Relaxed structures from a DFT study of the aqueous equilibrium [Ga(H2O)6]³⁺ + C3H6NO2⁻ ⇌ [Ga(C3H6NO2)(H2O)4]²⁺ + 2 H2O; ligand, in any protonation state: L-alaninate

They can include metastable forms and fragments. Learned potentials proposed many of the starting structures.

A dissolved species (3 C, 1 Ga, 16 H, 1 N and 7 O atoms, charge +2, singlet), relaxed in B3LYP-D4 in a continuum of water:
28
pbc="F F F"
Ga 0.714 -1.192 1.105
N 0.204 2.815 -0.944
C -1.062 2.052 -1.167
C -1.322 1.883 -2.66
C -0.995 0.712 -0.436
O 0.123 0.43 0.118
O -2.011 -0.005 -0.435
H 0.399 2.95 0.058
H 0.148 3.746 -1.38
H -1.866 2.642 -0.702
H -2.279 1.365 -2.806
H -0.521 1.292 -3.131
H -1.379 2.868 -3.147
O 2.447 -0.62 1.427
O -1.128 -1.995 0.926
O -0.048 -0.391 2.853
O 1.162 -2.942 2.105
O 1.163 -2.15 -0.687
H 1.016 2.328 -1.348
H 2.597 0.259 1.05
H -1.657 -1.342 0.362
H -1.168 -2.864 0.491
H -0.685 -0.947 3.334
H 0.64 -0.146 3.495
H 2.117 -3.113 2.181
H 0.767 -3.762 1.763
H 2.06 -1.941 -1.001
H 0.565 -1.935 -1.424

A dissolved species (3 C, 1 Ga, 14 H, 1 N and 6 O atoms, charge +2, singlet), relaxed in B3LYP-D4 in a continuum of water:
25
pbc="F F F"
Ga -0.648 0.088 -0.683
N 0.498 -0.822 0.718
C 1.03 0.216 1.646
C 2.401 -0.153 2.199
C 0.992 1.596 0.962
O 0.235 1.702 -0.089
O 1.617 2.542 1.436
H -0.011 -1.543 1.238
H 1.271 -1.306 0.247
H 0.305 0.297 2.472
H 2.347 -1.121 2.719
H 3.14 -0.227 1.385
H 2.74 0.607 2.915
O 0.743 -0.238 -2.149
O -1.572 -1.604 -1.311
O -2.185 0.308 0.648
O -1.727 1.196 -1.973
H 0.514 0.094 -3.035
H 1.063 -1.15 -2.274
H -1.36 -1.907 -2.211
H -2.542 -1.628 -1.228
H -2.514 -0.492 1.095
H -2.97 0.776 0.312
H -1.311 2.026 -2.27
H -2.057 0.745 -2.771

A dissolved species (3 C, 1 Ga, 14 H, 1 N and 6 O atoms, charge +2, singlet), relaxed in B3LYP-D4 in a continuum of water:
25
pbc="F F F"
Ga -0.901 -1.569 -0.113
N 1.877 2.039 0.839
C 0.413 2.105 0.546
C 0.132 3.067 -0.604
C -0.11 0.71 0.284
O 0.652 -0.304 0.377
O -1.316 0.523 -0.023
H 2.418 1.725 0.02
H 2.23 2.97 1.104
H -0.074 2.458 1.468
H 0.604 2.714 -1.533
H 0.518 4.066 -0.355
H -0.952 3.139 -0.758
O -2.508 -2.363 -0.483
O -1.281 -1.672 1.9
O -0.322 -1.297 -2.076
O 0.336 -3.161 0.068
H 2.088 1.396 1.614
H -2.756 -2.278 -1.416
H -1.923 -2.358 2.152
H -0.508 -1.794 2.479
H -0.658 -1.971 -2.694
H 0.639 -1.246 -2.224
H 1.282 -2.978 -0.07
H 0.117 -3.92 -0.502

A dissolved species (3 C, 1 Ga, 16 H, 1 N and 7 O atoms, charge +2, singlet), relaxed in B3LYP-D4 in a continuum of water:
28
pbc="F F F"
Ga 0.546 -1.252 1.132
N 0.065 2.904 -0.596
C -0.93 2.032 -1.292
C -0.722 2.089 -2.802
C -0.848 0.61 -0.74
O 0.049 0.401 0.147
O -1.648 -0.234 -1.18
H 1.032 2.611 -0.795
H -0.054 2.881 0.426
H -1.923 2.426 -1.028
H 0.269 1.694 -3.075
H -0.81 3.126 -3.155
H -1.494 1.485 -3.297
O 1.922 -0.496 2.12
O -0.932 -2.269 0.208
O -0.9 -0.884 2.572
O 0.915 -3.078 2.026
O 1.784 -1.812 -0.435
H -0.034 3.883 -0.901
H 2.064 0.426 1.863
H -1.344 -1.62 -0.45
H -0.665 -3.065 -0.281
H -0.695 -0.115 3.132
H -1.807 -0.749 2.247
H 0.153 -3.484 2.474
H 1.631 -3.051 2.684
H 1.65 -2.704 -0.801
H 2.728 -1.756 -0.203

A dissolved species (3 C, 1 Ga, 16 H, 1 N and 7 O atoms, charge +2, singlet), relaxed in B3LYP-D4 in a continuum of water:
28
pbc="F F F"
Ga 0.219 -0.931 -0.891
N 0.892 0.167 0.721
C -0.055 0.703 1.726
C 0.678 1.213 2.974
C -0.893 1.812 1.113
O -1.922 2.139 1.875
O -0.64 2.375 0.059
H 1.509 0.922 0.398
H 1.512 -0.491 1.205
H -0.74 -0.107 2.012
H 1.271 0.393 3.403
H 1.351 2.046 2.717
H -0.043 1.556 3.729
O -1.772 -0.548 -0.497
O -0.401 -1.743 -2.71
O 0.243 -2.532 0.049
O 2.16 -1.088 -1.565
O 0.207 0.812 -1.957
H -0.086 1.561 -1.38
H 0.253 -2.32 -3.141
H -2.293 -0.088 -1.177
H -0.049 -3.275 -0.498
H 2.374 -0.673 -2.418
H -2.285 -1.329 -0.228
H -1.22 -2.265 -2.651
H -0.363 0.81 -2.745
H -2.419 2.879 1.475
H 2.511 -1.994 -1.597

A dissolved species (3 C, 1 Ga, 16 H, 1 N and 7 O atoms, charge +2, singlet), relaxed in B3LYP-D4 in a continuum of water:
28
pbc="F F F"
Ga 0.012 1.013 -0.861
N -1.014 -0.063 0.572
C -0.3 -0.694 1.707
C -1.274 -1.164 2.795
C 0.539 -1.859 1.21
O 1.401 -2.279 2.121
O 0.42 -2.384 0.114
H -1.622 -0.758 0.122
H -1.657 0.634 0.965
H 0.388 0.051 2.13
H -1.956 -1.933 2.401
H -0.723 -1.579 3.65
H -1.865 -0.305 3.144
O -1.778 1.354 -1.827
O 0.057 -0.712 -1.97
O -0.037 2.58 0.132
O 0.949 1.901 -2.493
O 1.871 0.445 -0.165
H 1.905 -3.045 1.783
H -2.007 2.291 -1.95
H -1.918 0.916 -2.685
H 0.183 -1.49 -1.372
H 0.749 -0.76 -2.651
H 0.395 3.312 -0.331
H 0.538 1.737 -3.359
H 1.893 1.687 -2.597
H 2.439 -0.07 -0.763
H 2.411 1.177 0.179

A dissolved species (3 C, 1 Ga, 16 H, 1 N and 7 O atoms, charge +2, singlet), relaxed in B3LYP-D4 in a continuum of water:
28
pbc="F F F"
Ga -0.656 0.563 -0.539
N 0.374 0.214 1.21
C 1.349 -0.897 1.45
C 0.708 -2.267 1.237
C 2.647 -0.733 0.642
O 2.588 -0.655 -0.666
O 3.724 -0.72 1.223
H 0.828 1.102 1.454
H -0.36 0.102 1.921
H 1.663 -0.813 2.499
H -0.167 -2.369 1.895
H 0.388 -2.409 0.196
H 1.43 -3.054 1.496
O 0.544 2.14 -1.077
O 0.275 -0.658 -1.62
O -1.695 1.977 0.548
O -1.888 1.22 -2.065
O -2.118 -0.76 -0.014
H -1.425 1.624 -2.821
H 0.274 -0.404 -2.555
H -2.342 2.478 0.022
H -3.028 -0.42 0.038
H 0.582 2.902 -0.472
H -2.468 0.533 -2.438
H -2.15 -1.567 -0.557
H 1.466 1.888 -1.262
H 1.63 -0.692 -1.086
H -2.171 1.674 1.342

A dissolved species (3 C, 1 Ga, 16 H, 1 N and 7 O atoms, charge +2, singlet), relaxed in B3LYP-D4 in a continuum of water:
28
pbc="F F F"
Ga 0.252 0.7 1.756
N -1.531 -0.901 -2.063
C -0.139 -1.442 -1.981
C 0.652 -1.058 -3.226
C 0.53 -0.967 -0.692
O -0.17 -0.182 0.042
O 1.677 -1.368 -0.445
H -2.088 -1.148 -1.234
H -1.535 0.127 -2.138
H -0.237 -2.535 -1.912
H 0.759 0.036 -3.3
H 0.144 -1.434 -4.126
H 1.651 -1.51 -3.175
O 2.069 -0.196 1.831
O 1.042 2.231 0.591
O -0.542 -1 2.627
O 0.568 1.571 3.358
O -1.668 1.452 1.52
H -2.016 -1.276 -2.89
H 2.813 0.427 1.876
H 2.158 -0.712 0.972
H 1.062 3.096 1.035
H 0.615 2.376 -0.271
H -0.757 -0.889 3.569
H -1.343 -1.356 2.205
H -0.156 2.159 3.613
H -1.995 1.447 0.603
H -1.814 2.353 1.856

A dissolved species (3 C, 1 Ga, 16 H, 1 N and 7 O atoms, charge +2, singlet), relaxed in B3LYP-D4 in a continuum of water:
28
pbc="F F F"
Ga -1.638 -0.879 0.505
N 1.558 2.191 -0.289
C 2.004 0.935 -0.967
C 3.395 0.538 -0.484
C 0.972 -0.171 -0.746
O -0.004 0.127 0.03
O 1.147 -1.259 -1.315
H 0.625 2.487 -0.607
H 1.508 2.074 0.733
H 2.02 1.154 -2.044
H 4.109 1.351 -0.682
H 3.386 0.317 0.594
H 3.727 -0.357 -1.027
O -2.305 1.014 1.019
O -2.387 -0.514 -1.401
O -0.723 -1.186 2.321
O -3.178 -1.679 1.155
O -0.785 -2.575 -0.217
H -3.883 -1.665 0.493
H -1.371 -3.122 -0.767
H -1.781 -0.754 -2.124
H -1.623 1.669 1.246
H -0.061 -0.523 2.581
H 2.214 2.96 -0.484
H -2.643 0.411 -1.564
H -0.004 -2.285 -0.781
H -2.951 1.02 1.746
H -1.33 -1.28 3.075

A dissolved species with 12 outer waters (3 C, 1 Ga, 40 H, 1 N and 19 O atoms, charge +2, singlet), relaxed in B3LYP-D4 in a continuum of water:
64
pbc="F F F"
Ga 0.402 -0.622 -1.102
N -0.733 3.718 -0.731
C -1.889 3.057 -1.398
C -2.202 3.721 -2.737
C -1.608 1.562 -1.55
O -0.417 1.189 -1.283
O -2.539 0.82 -1.915
H -0.505 3.242 0.17
H -0.959 4.698 -0.524
H -2.749 3.154 -0.72
H -3.093 3.257 -3.179
H -1.359 3.61 -3.436
H -2.405 4.792 -2.588
O 2.16 0.131 -0.907
O -1.377 -1.478 -1.451
O 0.105 -0.468 0.891
O 1.124 -2.53 -0.926
O 0.603 -0.668 -3.138
H 0.123 3.711 -1.341
H 2.146 0.821 -0.226
H -1.991 -0.727 -1.699
H -1.84 -2.006 -0.741
H -0.71 -0.833 1.349
H 0.881 -0.755 1.452
H 2.045 -2.518 -0.56
H 0.594 -3.15 -0.34
H 1.277 -0.012 -3.437
H 0.866 -1.562 -3.49
O -0.251 -4.152 0.662
H -1.197 -3.889 0.547
H -0.202 -5.093 0.437
O 2.146 -1.322 2.392
H 2.579 -0.664 2.957
H 2.811 -1.577 1.709
O -2.19 1.09 3.511
H -1.553 1.577 2.946
H -1.858 1.191 4.432
O 2.44 1.351 -3.22
H 3.318 1.29 -3.626
H 2.513 0.934 -2.311
O 1.488 3.828 -2.459
H 1.866 2.965 -2.76
H 2.24 4.317 -2.091
O -1.843 -1.363 2.436
H -1.218 -1.927 2.952
H -2.009 -0.524 2.941
O -0.307 2.223 1.679
H 0.475 2.503 2.179
H -0.084 1.326 1.342
O 0.144 -3.108 3.265
H 0.91 -2.524 3.08
H 0.028 -3.599 2.423
O 3.52 -1.877 0.113
H 3.218 -1.025 -0.318
H 4.421 -2.06 -0.191
O -1.359 1.296 6.161
H -1.136 2.198 6.439
H -0.562 0.779 6.359
O -2.632 -2.891 0.415
H -3.557 -3.152 0.297
H -2.58 -2.316 1.22
O 1.169 -3.229 -3.661
H 2.046 -3.446 -4.012
H 1.259 -3.286 -2.687

A dissolved species with 12 outer waters (3 C, 1 Ga, 38 H, 1 N and 18 O atoms, charge +2, singlet), relaxed in B3LYP-D4 in a continuum of water:
61
pbc="F F F"
Ga 0.524 -0.211 0.497
N 1.484 -0.662 2.266
C 2.369 0.457 2.683
C 3.848 0.1 2.519
C 2.027 1.73 1.893
O 1.246 1.596 0.867
O 2.504 2.811 2.241
H 0.774 -0.838 2.982
H 2.014 -1.532 2.17
H 2.17 0.691 3.738
H 4.089 -0.778 3.137
H 4.084 -0.129 1.469
H 4.476 0.939 2.848
O 2.248 -0.675 -0.478
O -0.106 -2.106 0.303
O -1.146 0.283 1.49
O -0.258 0.301 -1.246
H 2.567 0.018 -1.13
H 2.222 -1.552 -0.934
H 0.494 -2.644 -0.283
H -1.039 -2.233 -0.038
H -1.844 -0.412 1.69
H -1.624 1.122 1.18
H 0.068 1.116 -1.719
H -1.243 0.216 -1.417
O 0.639 2.497 -2.464
H 0.379 3.157 -1.773
H 0.226 2.777 -3.295
O -0.042 3.743 -0.177
H 0.269 4.603 0.144
H 0.515 3.062 0.278
O -4.399 2.011 -0.953
H -4.617 2.687 -1.615
H -5.242 1.796 -0.524
O -2.79 -0.036 -1.852
H -3.412 0.666 -1.551
H -2.858 -0.071 -2.838
O -0.616 1.34 4.096
H -1.453 1.728 4.39
H -0.81 0.985 3.205
O -2.313 2.508 0.836
H -1.613 3.058 0.417
H -3.029 2.406 0.172
O -2.911 -0.099 -4.584
H -2.037 -0.261 -4.975
H -3.473 -0.803 -4.944
O -2.615 -2.355 -0.523
H -2.788 -1.552 -1.083
H -2.903 -3.126 -1.033
O -3.044 -1.474 2.013
H -3.031 -1.956 1.153
H -2.779 -2.127 2.679
O 1.761 -3.211 -1.259
H 2.342 -3.911 -0.86
H 1.546 -3.504 -2.157
O 3.355 -5.015 -0.022
H 2.892 -5.832 0.222
H 4.115 -5.313 -0.546
O 3.07 1.264 -2.074
H 2.256 1.765 -2.317
H 3.462 0.985 -2.915
